Relaxed structures from a DFT study of an adatom of Y on free-standing monolayer InSe

They can include metastable forms and reference structures, such as a clean host or a free molecule. Learned potentials proposed many of the starting structures, and made any amorphous part.

A slab (In72Se72Y, charge -1), relaxed in r2SCAN+rVV10:
145
Lattice="24.0428 0 0 -12.0214 20.8217 0 0 0 21" pbc="T T F"
Se 5.915 19.611 7.188
Se 10.204 19.608 7.188
Se 4.047 2.259 7.311
Se 1.962 5.829 7.301
Se 7.992 16.173 7.33
Se 12.093 16.164 7.334
Se 8.042 2.292 7.398
Se 12.05 2.308 7.414
Se 5.98 5.768 7.398
Se 10.001 5.777 7.39
Se 14.01 5.782 7.393
Se 3.982 9.233 7.428
Se 7.991 9.243 7.386
Se 12.015 9.254 7.388
Se 16.04 9.262 7.4
Se -6.001 12.724 7.443
Se 1.997 12.704 7.431
Se 5.989 12.696 7.395
Se 10.014 12.719 7.371
Se 14.048 12.72 7.374
Se -8.001 16.217 7.428
Se -3.985 16.186 7.435
Se 0.013 16.182 7.426
Se 4.009 16.175 7.427
Se -5.989 19.655 7.431
Se -1.964 19.656 7.436
Se 2.034 19.675 7.447
Se 16.104 2.35 7.547
Se 20.097 2.381 7.508
Se -4.013 9.228 7.472
Se -0.031 9.224 7.461
Se -1.999 12.702 7.453
Se -10.043 19.738 7.503
Se -0.041 2.374 7.607
Se 18.037 5.735 7.601
Se -2.048 5.685 7.661
In 8.068 20.65 8.293
In 10.053 17.346 8.517
In 5.987 3.428 8.638
In 9.997 10.405 8.65
In 8.001 13.874 8.633
In 12.035 13.876 8.634
In 6.033 17.392 8.621
In 4.029 0.026 8.718
In 12.048 0.008 8.714
In 2.128 3.544 8.69
In 10.026 3.464 8.672
In 14.025 3.49 8.706
In 0.026 6.896 8.741
In 3.937 6.888 8.669
In 7.981 6.924 8.66
In 12.001 6.939 8.664
In 15.983 6.961 8.696
In -2.012 10.39 8.746
In 1.982 10.385 8.71
In 5.988 10.385 8.682
In 14.024 10.416 8.657
In 18.028 10.407 8.72
In -8.02 13.897 8.685
In -3.995 13.877 8.717
In 0.006 13.87 8.712
In 4.006 13.859 8.695
In -1.984 17.343 8.71
In 2.013 17.346 8.695
In -10.021 17.396 8.683
In -5.991 17.354 8.707
In -3.987 20.812 8.694
In 4.084 20.797 8.688
In -4.014 6.959 8.841
In 23.976 0.027 8.886
In 18.131 3.415 8.898
In 22.054 3.394 9.055
In 20.41 0.241 10.96
In 10.012 17.241 11.298
In 1.896 3.114 11.448
In 5.997 3.432 11.425
In 7.961 6.926 11.442
In 11.967 6.955 11.449
In 9.978 10.407 11.433
In 13.987 10.461 11.44
In 7.98 13.839 11.418
In 12.022 13.883 11.416
In 6.109 17.442 11.426
In 12.083 0.014 11.499
In 16.141 0.046 11.486
In 10.003 3.468 11.455
In 13.955 3.516 11.482
In -0.015 6.833 11.524
In 3.879 6.78 11.461
In 15.902 7.063 11.459
In 5.958 10.346 11.466
In -2 10.386 11.532
In 1.987 10.377 11.494
In 18.013 10.436 11.509
In -8.032 13.922 11.47
In -3.986 13.878 11.5
In 0.022 13.876 11.497
In 4.026 13.89 11.479
In -5.987 17.344 11.49
In -1.969 17.344 11.496
In -10.057 17.434 11.467
In 2.041 17.359 11.475
In -7.934 20.814 11.515
In -3.955 20.813 11.479
In 20.001 6.981 11.612
In 0.316 0.637 11.687
In 17.96 3.559 11.711
In 21.697 3.256 11.929
Se 10.194 19.509 12.517
Se 6.306 19.836 12.63
Se 8.025 2.31 12.731
Se 1.927 5.526 12.73
Se 5.976 5.748 12.704
Se 9.974 5.788 12.722
Se 3.968 9.147 12.723
Se 7.994 9.237 12.727
Se 11.989 9.276 12.709
Se 6.004 12.677 12.732
Se 10.006 12.727 12.69
Se 14.002 12.753 12.733
Se -8.036 16.235 12.733
Se 4.095 16.248 12.703
Se 8.029 16.16 12.675
Se 12.002 16.177 12.684
Se 2.105 19.677 12.739
Se 4.084 2.292 12.78
Se 11.99 2.327 12.769
Se 15.9 2.319 12.791
Se -2.04 5.804 12.843
Se 13.954 5.826 12.76
Se 17.854 5.982 12.787
Se 0.006 9.201 12.774
Se -4.036 9.327 12.838
Se 15.959 9.347 12.77
Se -1.978 12.725 12.778
Se 2.031 12.717 12.759
Se -6.028 12.767 12.755
Se -3.975 16.19 12.77
Se 0.049 16.197 12.767
Se -5.925 19.639 12.776
Se -9.964 19.712 12.781
Se -1.938 19.662 12.76
Se -0.955 1.921 13.749
Se 19.593 3.097 13.682
Y 20.655 0.599 13.812

A slab (In72Se72Y, charge -1, net moment 2 μB), relaxed in r2SCAN+rVV10:
145
Lattice="24.0428 0 0 -12.0214 20.8217 0 0 0 21" pbc="T T F"
Se -9.758 19.516 7.073
Se 0.008 2.42 7.261
Se -7.948 16.143 7.343
Se -5.932 19.634 7.344
Se 9.929 19.604 7.26
Se 8.009 2.327 7.424
Se -5.979 12.684 7.409
Se -1.974 12.695 7.449
Se 14.011 12.723 7.423
Se -3.945 16.159 7.384
Se 0.041 16.185 7.449
Se -1.953 19.658 7.41
Se 3.97 2.281 7.527
Se 12.036 2.313 7.461
Se 16.053 2.315 7.487
Se 6.011 5.771 7.459
Se 10.023 5.785 7.452
Se 14.033 5.779 7.468
Se 18.043 5.762 7.487
Se -3.987 9.222 7.467
Se 0.014 9.231 7.473
Se 4.011 9.243 7.468
Se 12.023 9.249 7.452
Se 16.036 9.242 7.46
Se 8.017 9.253 7.466
Se 2.026 12.712 7.475
Se 6.022 12.727 7.469
Se 10.029 12.731 7.459
Se 4.034 16.195 7.474
Se 12.031 16.244 7.527
Se 2.041 19.664 7.468
Se 20.074 2.292 7.594
Se -1.992 5.733 7.568
Se 2.009 5.74 7.554
Se 8.055 16.212 7.555
Se 6.06 19.681 7.569
In -11.86 20.729 8.128
In -5.974 17.33 8.625
In 5.994 3.443 8.731
In 10.006 3.461 8.716
In 14.033 3.467 8.745
In 8.012 6.93 8.73
In 12.022 6.94 8.731
In 16.035 6.936 8.745
In -5.993 10.404 8.723
In -1.99 10.394 8.742
In 2.011 10.397 8.749
In 6.012 10.41 8.738
In 10.027 10.419 8.73
In 14.027 10.426 8.715
In -7.99 13.881 8.656
In -3.994 13.871 8.69
In 0.012 13.875 8.729
In 4.024 13.882 8.75
In 12.037 13.911 8.73
In -1.988 17.345 8.691
In 2.026 17.348 8.743
In -9.896 17.401 8.745
In -7.996 20.693 8.745
In -3.994 20.801 8.657
In 0.015 20.81 8.724
In 16.039 0.007 8.774
In -1.894 3.387 8.809
In 1.944 3.377 8.792
In 18.04 3.466 8.792
In 0.016 6.938 8.789
In 4.027 6.93 8.756
In 20.035 6.928 8.773
In 8.033 13.869 8.756
In 6.021 17.339 8.79
In 10.069 17.45 8.792
In 8.142 20.769 8.809
In -11.343 20.429 10.759
In 7.945 -0.002 11.432
In -8.047 13.943 11.431
In -6.066 17.383 11.41
In 15.996 0.008 11.55
In 5.991 3.446 11.511
In 9.997 3.461 11.501
In 14.018 3.47 11.531
In 8.008 6.931 11.515
In 12.017 6.943 11.514
In 16.025 6.947 11.53
In 4.028 6.951 11.533
In 20.013 6.965 11.549
In -6.019 10.446 11.507
In -2.01 10.423 11.528
In 2 10.41 11.536
In 6.007 10.413 11.523
In 10.023 10.421 11.515
In 14.023 10.434 11.5
In -4.032 13.908 11.475
In -0.014 13.89 11.512
In 4.006 13.885 11.537
In 8.016 13.858 11.533
In 12.033 13.911 11.511
In -2.04 17.36 11.476
In 1.991 17.352 11.529
In -0.034 20.812 11.508
In -1.937 3.426 11.621
In 1.952 3.426 11.607
In 18.019 3.478 11.572
In 0.002 6.962 11.565
In 5.994 17.339 11.566
In 10.031 17.419 11.607
In 8.085 20.787 11.621
In -10.154 17.765 11.682
In -8.44 20.734 11.682
Se -8.088 16.254 12.649
Se -6.099 19.699 12.648
Se -6.046 12.771 12.743
Se -4.058 16.224 12.728
Se -2.062 19.673 12.744
Se 3.999 2.31 12.811
Se 8.005 2.29 12.765
Se 12.004 2.309 12.781
Se 16.009 2.32 12.836
Se 20.036 2.314 12.833
Se -2.028 5.807 12.803
Se 2.027 5.813 12.798
Se 6.02 5.769 12.8
Se 10.018 5.776 12.784
Se 14.017 5.789 12.798
Se 18.017 5.798 12.835
Se -4.025 9.288 12.806
Se -0.01 9.283 12.828
Se 4.011 9.265 12.812
Se 8.019 9.252 12.784
Se 12.029 9.258 12.783
Se 16.024 9.272 12.78
Se -2.032 12.749 12.774
Se 1.989 12.733 12.795
Se 6.004 12.715 12.812
Se 10.035 12.724 12.8
Se 14.041 12.744 12.764
Se -0.035 16.207 12.775
Se 3.977 16.189 12.829
Se 8.001 16.16 12.799
Se 12.021 16.204 12.811
Se 1.966 19.664 12.807
Se 5.979 19.675 12.804
Se 0.006 2.627 13.225
Se 9.749 19.504 13.225
Y -11.825 20.709 13.609
Se -9.501 19.369 13.927

A slab (In72Se72Y, charge -1, net moment 2 μB), relaxed in HSE06:
145
Lattice="24.2335 0 0 -12.1167 20.9868 0 0 0 21" pbc="T T F"
Se -9.842 19.674 7.09
Se 0.005 2.448 7.302
Se 10 19.758 7.302
Se -8.007 16.272 7.397
Se -3.976 16.287 7.439
Se -5.977 19.785 7.394
Se 8.072 2.344 7.478
Se 12.13 2.332 7.514
Se 16.178 2.333 7.54
Se 6.058 5.818 7.514
Se 10.101 5.831 7.507
Se 14.144 5.826 7.521
Se 18.186 5.81 7.54
Se -4.02 9.298 7.521
Se 0.013 9.305 7.527
Se 4.043 9.317 7.523
Se 8.08 9.326 7.52
Se 12.118 9.324 7.507
Se 16.162 9.317 7.514
Se -6.028 12.787 7.466
Se -1.99 12.796 7.502
Se 2.041 12.813 7.527
Se 6.069 12.827 7.523
Se 10.107 12.831 7.514
Se 14.124 12.825 7.48
Se 0.04 16.312 7.502
Se 4.064 16.323 7.527
Se -1.971 19.813 7.465
Se 2.055 19.819 7.52
Se 4.001 2.306 7.572
Se 20.233 2.31 7.643
Se -2.009 5.783 7.616
Se 2.023 5.789 7.603
Se 8.115 16.341 7.603
Se 12.119 16.368 7.572
Se 6.105 19.836 7.616
In -11.959 20.897 8.12
In 10.086 3.489 8.748
In 14.138 10.508 8.749
In -8.053 13.994 8.692
In -4.024 13.981 8.724
In -6.02 17.468 8.66
In -2.003 17.482 8.724
In -4.028 20.965 8.69
In 16.166 0.006 8.803
In -1.914 3.419 8.836
In 1.96 3.405 8.817
In 6.04 3.471 8.76
In 14.143 3.495 8.776
In 18.182 3.494 8.82
In 0.015 6.992 8.819
In 4.055 6.985 8.787
In 8.074 6.985 8.763
In 12.117 6.996 8.763
In 16.162 6.992 8.776
In 20.195 6.984 8.804
In -6.042 10.487 8.756
In -2.006 10.477 8.774
In 2.027 10.48 8.781
In 6.06 10.493 8.771
In 10.104 10.502 8.763
In 0.012 13.984 8.76
In 4.054 13.992 8.781
In 8.095 13.983 8.787
In 12.131 14.021 8.76
In 2.04 17.485 8.773
In 6.069 17.478 8.818
In -9.983 17.551 8.755
In 10.148 17.588 8.817
In -8.073 20.856 8.754
In 8.2 20.935 8.836
In 0.014 20.976 8.755
In -11.429 20.593 10.758
In 10.076 3.488 11.546
In 14.135 10.516 11.547
In -4.062 14.017 11.523
In -8.106 14.055 11.482
In -6.114 17.521 11.459
In -2.054 17.495 11.523
In -4.107 20.98 11.479
In 16.126 0.005 11.593
In 1.965 3.449 11.647
In 6.039 3.475 11.554
In 14.128 3.497 11.575
In 18.16 3.506 11.613
In 0.002 7.014 11.609
In 4.056 7.004 11.579
In 8.071 6.987 11.562
In 12.111 6.998 11.56
In 16.152 7.003 11.575
In 20.175 7.019 11.594
In -6.066 10.527 11.553
In -2.025 10.505 11.573
In 2.016 10.493 11.581
In 6.055 10.495 11.57
In 10.101 10.502 11.562
In -0.013 13.999 11.557
In 4.038 13.994 11.581
In 8.079 13.972 11.578
In 12.126 14.017 11.555
In 2.006 17.488 11.572
In 6.043 17.477 11.608
In 10.112 17.561 11.647
In -0.033 20.976 11.552
In -1.955 3.457 11.663
In -10.238 17.89 11.706
In -8.494 20.903 11.702
In 8.146 20.951 11.663
Se -8.152 16.385 12.673
Se -6.147 19.855 12.672
Se 4.028 2.326 12.825
Se 8.067 2.308 12.786
Se 12.099 2.327 12.804
Se 6.066 5.816 12.823
Se 10.097 5.821 12.806
Se 14.128 5.834 12.82
Se -2.042 5.852 12.829
Se 2.04 5.854 12.821
Se 4.042 9.337 12.835
Se 8.081 9.325 12.81
Se 12.123 9.332 12.807
Se 16.152 9.345 12.805
Se -4.055 9.359 12.829
Se -2.045 12.848 12.799
Se 2.006 12.833 12.819
Se 6.051 12.817 12.835
Se 10.112 12.824 12.823
Se 14.152 12.846 12.787
Se -6.09 12.869 12.77
Se -0.033 16.334 12.798
Se 4.01 16.317 12.85
Se 8.067 16.293 12.82
Se 12.114 16.333 12.826
Se -4.087 16.351 12.753
Se -2.074 19.827 12.768
Se 1.984 19.819 12.828
Se 6.027 19.829 12.828
Se 16.137 2.337 12.855
Se 20.195 2.331 12.85
Se 18.161 5.843 12.856
Se -0.009 9.355 12.85
Se 0.003 2.643 13.249
Se 9.83 19.662 13.248
Y -11.925 20.877 13.605
Se -9.592 19.53 13.91

A slab (In72Se72Y, charge -2, net moment 1 μB), relaxed in r2SCAN+rVV10:
145
Lattice="24.0428 0 0 -12.0214 20.8217 0 0 0 21" pbc="T T F"
Se 5.921 19.619 7.197
Se 10.203 19.611 7.183
Se 4.042 2.256 7.309
Se 1.957 5.82 7.3
Se 7.993 16.172 7.33
Se 12.096 16.161 7.335
Se 8.043 2.29 7.401
Se 12.05 2.308 7.425
Se 5.977 5.765 7.398
Se 10 5.775 7.398
Se 14.011 5.783 7.408
Se 3.978 9.231 7.428
Se 7.989 9.24 7.387
Se 12.015 9.253 7.398
Se 16.04 9.259 7.416
Se 1.994 12.702 7.439
Se 5.987 12.694 7.396
Se 10.014 12.717 7.372
Se 14.05 12.718 7.382
Se -7.999 16.214 7.435
Se -3.985 16.183 7.447
Se 0.011 16.18 7.437
Se 4.006 16.175 7.432
Se -5.991 19.654 7.442
Se -1.962 19.655 7.448
Se 20.098 2.38 7.524
Se -4.016 9.224 7.487
Se -0.037 9.219 7.472
Se -6.001 12.72 7.458
Se -2.001 12.698 7.467
Se -10.047 19.739 7.505
Se 2.037 19.677 7.463
Se -0.04 2.366 7.611
Se 16.105 2.353 7.568
Se 18.035 5.732 7.623
Se -2.052 5.679 7.674
In 8.073 20.65 8.298
In 10.054 17.345 8.512
In 5.986 3.425 8.636
In 8 13.873 8.635
In 12.034 13.874 8.636
In 6.033 17.392 8.624
In 4.025 0.026 8.724
In 12.049 0.009 8.729
In 2.128 3.54 8.691
In 10.025 3.463 8.679
In 14.023 3.491 8.723
In 0.025 6.89 8.749
In 3.933 6.886 8.667
In 7.978 6.922 8.663
In 11.998 6.938 8.676
In 15.98 6.96 8.716
In 1.979 10.382 8.716
In 5.985 10.383 8.683
In 9.993 10.404 8.654
In 14.022 10.416 8.669
In 18.027 10.404 8.738
In -8.02 13.896 8.697
In -3.996 13.875 8.733
In 0.006 13.869 8.723
In 4.005 13.859 8.7
In -1.983 17.341 8.723
In 2.012 17.345 8.706
In -10.02 17.395 8.684
In -5.991 17.351 8.718
In -3.985 20.812 8.702
In 4.087 20.798 8.708
In -2.015 10.387 8.761
In 23.973 0.02 8.894
In 18.132 3.413 8.92
In -4.015 6.957 8.858
In 22.061 3.389 9.068
In 20.427 0.232 10.967
In 10.012 17.245 11.296
In 1.89 3.107 11.446
In 5.988 3.431 11.426
In 7.958 6.924 11.448
In 9.975 10.407 11.442
In 7.981 13.837 11.423
In 12.019 13.88 11.421
In 6.118 17.453 11.435
In 12.083 0.012 11.518
In 16.152 0.045 11.514
In 9.999 3.468 11.465
In 13.95 3.52 11.502
In -0.02 6.825 11.535
In 3.87 6.769 11.461
In 11.965 6.955 11.466
In 15.895 7.063 11.482
In 5.953 10.342 11.47
In -2.002 10.383 11.55
In 1.983 10.373 11.505
In 18.01 10.435 11.531
In 13.983 10.46 11.456
In -8.034 13.922 11.485
In -3.987 13.875 11.52
In 0.022 13.874 11.513
In 4.025 13.891 11.488
In -5.988 17.342 11.503
In -1.969 17.342 11.513
In -10.059 17.438 11.471
In 2.043 17.359 11.489
In -7.935 20.812 11.524
In -3.955 20.811 11.491
In 19.998 6.978 11.632
In 0.311 0.635 11.701
In 17.957 3.561 11.737
In 21.694 3.243 11.946
Se 10.206 19.507 12.535
Se 8.015 2.312 12.736
Se 1.922 5.513 12.737
Se 5.969 5.745 12.707
Se 9.968 5.787 12.734
Se 3.965 9.135 12.725
Se 7.989 9.234 12.733
Se 11.983 9.277 12.724
Se 6.005 12.674 12.736
Se 10.005 12.726 12.7
Se 13.996 12.755 12.746
Se -8.043 16.239 12.743
Se 8.036 16.16 12.679
Se 11.999 16.178 12.685
Se 4.104 16.251 12.71
Se 6.323 19.842 12.666
Se 4.076 2.292 12.786
Se 11.983 2.327 12.785
Se 15.895 2.323 12.813
Se 13.949 5.829 12.785
Se 17.85 5.984 12.809
Se 0.004 9.191 12.787
Se 15.954 9.349 12.791
Se -1.979 12.721 12.796
Se 2.033 12.713 12.771
Se -6.032 12.768 12.775
Se -3.978 16.19 12.788
Se 0.05 16.195 12.783
Se -5.929 19.639 12.787
Se -9.966 19.714 12.792
Se -1.942 19.661 12.777
Se 2.106 19.676 12.757
Se -2.043 5.793 12.858
Se -4.036 9.323 12.858
Se 19.588 3.087 13.714
Y 20.654 0.594 13.817
Se -0.953 1.916 13.778

A slab (In72Se72Y, charge -2, net moment 1 μB), relaxed in r2SCAN+rVV10:
145
Lattice="24.0428 0 0 -12.0214 20.8217 0 0 0 21" pbc="T T F"
Se 12.12 16.144 6.781
Se 7.919 16.128 6.883
Se 4.017 2.289 6.991
Se 8.05 2.3 7.03
Se 1.954 5.737 7.014
Se 5.997 5.748 7.005
Se 10.025 5.758 7.011
Se 18.025 5.79 7.021
Se -0.019 9.238 7.028
Se 3.969 9.196 7
Se 7.999 9.216 6.979
Se 12.021 9.229 6.98
Se -4.008 9.273 7.012
Se 16.022 9.254 7.012
Se -6.001 12.748 6.98
Se -1.992 12.726 7.035
Se 1.997 12.716 7.017
Se 5.964 12.654 6.976
Se 10.014 12.706 6.965
Se 14.033 12.711 6.961
Se -7.988 16.219 6.988
Se -3.973 16.207 7.022
Se 0.038 16.206 7.047
Se -5.964 19.67 7.02
Se 12.075 2.3 7.058
Se 16.097 2.295 7.105
Se 14.04 5.759 7.054
Se 4.035 16.203 7.066
Se 10.058 19.578 7.089
Se -10.02 19.724 7.063
Se -1.926 19.667 7.051
Se 2.111 19.68 7.119
Se -0.009 2.258 7.234
Se -2.01 5.71 7.241
Se 6.154 19.687 7.184
Se 20.156 2.352 7.418
In 10.004 10.395 8.237
In -8.026 13.9 8.24
In 7.978 13.861 8.207
In 12.025 13.931 8.198
In 10.054 17.126 8.171
In 13.986 17.364 8.206
In 4.035 0.006 8.31
In 5.995 3.427 8.281
In 14.076 3.449 8.347
In 10.047 3.453 8.305
In 3.958 6.871 8.279
In 7.997 6.907 8.269
In 12.017 6.932 8.284
In 16.038 6.951 8.309
In 19.995 6.97 8.316
In 5.978 10.35 8.26
In -6.02 10.441 8.266
In -2.003 10.407 8.311
In 1.996 10.392 8.283
In 14.005 10.423 8.261
In -4.006 13.89 8.286
In 0.015 13.884 8.307
In 4.015 13.864 8.287
In 2.044 17.345 8.349
In -5.996 17.36 8.287
In -1.974 17.351 8.317
In -3.962 20.809 8.303
In 0.073 20.815 8.349
In 2.064 3.452 8.437
In 18.039 3.531 8.409
In 0.033 6.941 8.356
In 6.081 17.326 8.357
In 4.136 20.814 8.414
In 11.977 20.704 8.538
In 8.186 20.779 8.585
In -1.82 3.456 8.678
In 9.777 17.314 10.943
In 5.945 10.298 11.042
In 9.995 10.392 11.019
In -6.073 10.516 11.049
In 13.956 10.49 11.044
In 7.947 13.772 10.991
In 15.974 13.943 11.023
In 11.949 14.022 10.991
In 13.92 17.436 10.997
In 5.987 3.434 11.069
In 10.033 3.455 11.089
In 14.035 3.454 11.137
In 3.889 6.779 11.064
In 7.982 6.908 11.054
In 11.997 6.944 11.069
In -0.001 6.954 11.141
In 15.976 7.031 11.098
In 19.902 7.11 11.079
In -2.012 10.424 11.101
In 1.995 10.391 11.069
In 4.003 13.838 11.074
In -4.022 13.9 11.072
In 0.009 13.887 11.093
In -1.989 17.35 11.103
In 2.035 17.347 11.132
In -6.024 17.355 11.071
In -7.897 20.812 11.102
In -3.929 20.809 11.088
In 0.102 20.812 11.135
In 16.247 -0.001 11.202
In 1.801 3.063 11.234
In 17.883 3.674 11.178
In 6.029 17.268 11.165
In 8.62 19.87 11.195
In 0.361 0.54 11.293
In -1.866 3.671 11.508
Se 19.931 2.355 12.166
Se 8.033 2.305 12.348
Se 1.916 5.58 12.334
Se 5.985 5.756 12.329
Se 10.001 5.78 12.344
Se 3.95 9.133 12.317
Se 8.001 9.227 12.312
Se 11.995 9.265 12.326
Se 15.964 9.363 12.334
Se 5.968 12.598 12.317
Se 10.014 12.714 12.25
Se -6.071 12.812 12.334
Se 13.947 12.815 12.283
Se -8.091 16.245 12.28
Se 11.887 16.329 12.273
Se 4.078 2.271 12.424
Se 12.025 2.31 12.402
Se 14 5.806 12.359
Se -2.152 6.129 12.424
Se 0.002 9.293 12.387
Se -4.092 9.409 12.371
Se 1.998 12.699 12.357
Se -2.015 12.752 12.352
Se 7.961 15.967 12.382
Se 3.989 16.122 12.4
Se -4.013 16.2 12.355
Se 0.008 16.192 12.385
Se -5.901 19.638 12.375
Se 6.206 19.581 12.45
Se -9.872 19.655 12.365
Se -1.925 19.659 12.38
Se 2.125 19.667 12.398
Se 16.022 2.329 12.474
Se 17.954 5.959 12.467
Se 10.555 20.378 13.009
Se -0.473 3.287 13.731
Y 21.549 1.712 14.219

A slab (In72Se72Y, charge -2, net moment 3 μB), relaxed in r2SCAN+rVV10:
145
Lattice="24.0428 0 0 -12.0214 20.8217 0 0 0 21" pbc="T T F"
Se 0.157 2.36 6.746
Se -1.976 5.881 6.809
Se -9.944 19.637 6.795
Se 3.988 2.33 6.899
Se 8.018 2.327 6.938
Se 20.052 2.33 6.889
Se 5.998 5.79 6.941
Se -4.006 9.267 6.932
Se 0.013 9.265 6.941
Se -6.007 12.721 6.938
Se -1.997 12.734 6.933
Se 2.009 12.732 6.948
Se 10.016 12.726 6.945
Se 14.025 12.726 6.94
Se -8 16.181 6.909
Se -3.995 16.196 6.926
Se 0.009 16.206 6.95
Se 8.011 16.2 6.949
Se 12.019 16.201 6.919
Se -5.988 19.664 6.907
Se -1.99 19.676 6.941
Se 9.979 19.684 6.87
Se 12.031 2.326 6.96
Se 16.057 2.332 7.01
Se 1.992 5.719 7.002
Se 10.015 5.791 6.954
Se 14.028 5.79 6.959
Se 18.038 5.775 6.967
Se 4.004 9.251 6.953
Se 8.011 9.255 6.95
Se 12.021 9.256 6.953
Se 16.032 9.252 6.952
Se 6.012 12.73 6.951
Se 4.009 16.208 6.951
Se 2.014 19.681 6.961
Se 6.025 19.692 6.987
In 0.062 0.052 7.984
In -1.857 3.51 7.973
In 4.013 0.039 8.151
In 8.01 0.011 8.203
In 12.022 0.011 8.231
In 20.073 0.059 8.224
In 5.958 3.451 8.19
In 10.006 3.473 8.227
In 14.025 3.484 8.246
In 18.108 3.467 8.248
In -3.958 6.934 8.186
In 0.021 6.93 8.222
In 3.968 6.914 8.223
In 7.989 6.932 8.223
In 12.016 6.941 8.231
In 16.038 6.94 8.234
In -5.999 10.41 8.221
In -1.99 10.413 8.205
In 2.005 10.411 8.227
In 6 10.406 8.224
In 10.011 10.41 8.224
In 14.028 10.414 8.222
In -8.008 13.888 8.208
In -4.002 13.887 8.207
In 0.002 13.886 8.219
In 4.007 13.889 8.224
In 8.015 13.885 8.224
In 12.022 13.894 8.208
In -10 17.387 8.153
In -6.007 17.363 8.187
In -2.005 17.362 8.213
In 2.007 17.364 8.231
In 6.013 17.362 8.226
In 10.027 17.402 8.166
In 16.031 0.007 8.257
In 2.013 3.42 8.551
In -1.449 3.349 10.702
In 0.069 0.338 10.751
In 3.963 0.057 10.949
In -10.027 17.43 10.938
In 7.977 0.018 10.99
In 12.001 0.01 11.02
In 16.013 0.005 11.042
In 19.983 0.048 11.028
In 5.879 3.472 10.977
In 9.971 3.472 11.014
In 14.005 3.48 11.031
In -3.928 6.879 10.972
In 0.007 6.912 11.02
In 3.958 6.894 11.006
In 7.982 6.93 11.01
In 12.012 6.94 11.019
In 16.037 6.943 11.022
In -5.992 10.398 11.008
In -1.999 10.412 10.992
In 1.994 10.396 11.015
In 5.995 10.406 11.011
In 10.009 10.411 11.012
In 14.029 10.416 11.011
In -8.014 13.9 10.995
In -4.011 13.893 10.994
In -0.006 13.882 11.007
In 3.998 13.878 11.012
In 8.015 13.887 11.012
In 12.028 13.891 10.997
In 6.002 17.342 11.009
In 10.049 17.342 10.962
In -6.025 17.376 10.973
In -2.02 17.366 11.002
In 1.998 17.361 11.021
In 18.079 3.491 11.054
In 1.453 3.277 11.715
Se -1.976 5.621 12.18
Se -8.042 16.229 12.237
Se 12.044 16.224 12.249
Se -10.11 19.744 12.162
Se -6.057 19.682 12.238
Se 10.055 19.725 12.242
Se 3.94 2.301 12.303
Se 7.943 2.332 12.25
Se 11.992 2.324 12.294
Se 16.03 2.335 12.287
Se 5.989 5.775 12.281
Se 10.003 5.789 12.286
Se 14.025 5.797 12.301
Se 18.065 5.811 12.285
Se -3.987 9.215 12.252
Se 4.004 9.246 12.276
Se -0.021 9.26 12.28
Se 8.008 9.254 12.282
Se 12.021 9.262 12.286
Se 16.034 9.262 12.288
Se -6.013 12.727 12.268
Se -2.017 12.731 12.274
Se 1.995 12.725 12.284
Se 6.012 12.733 12.284
Se 10.025 12.735 12.281
Se 14.028 12.738 12.277
Se -4.029 16.208 12.265
Se -0.015 16.202 12.279
Se 4.002 16.192 12.293
Se 8.041 16.221 12.27
Se 5.994 19.641 12.298
Se -2.035 19.679 12.276
Se 1.982 19.672 12.307
Se 1.989 5.865 12.377
Se 19.94 2.244 12.501
Y 22.597 1.567 13.17
Se 0.63 2.718 14.254
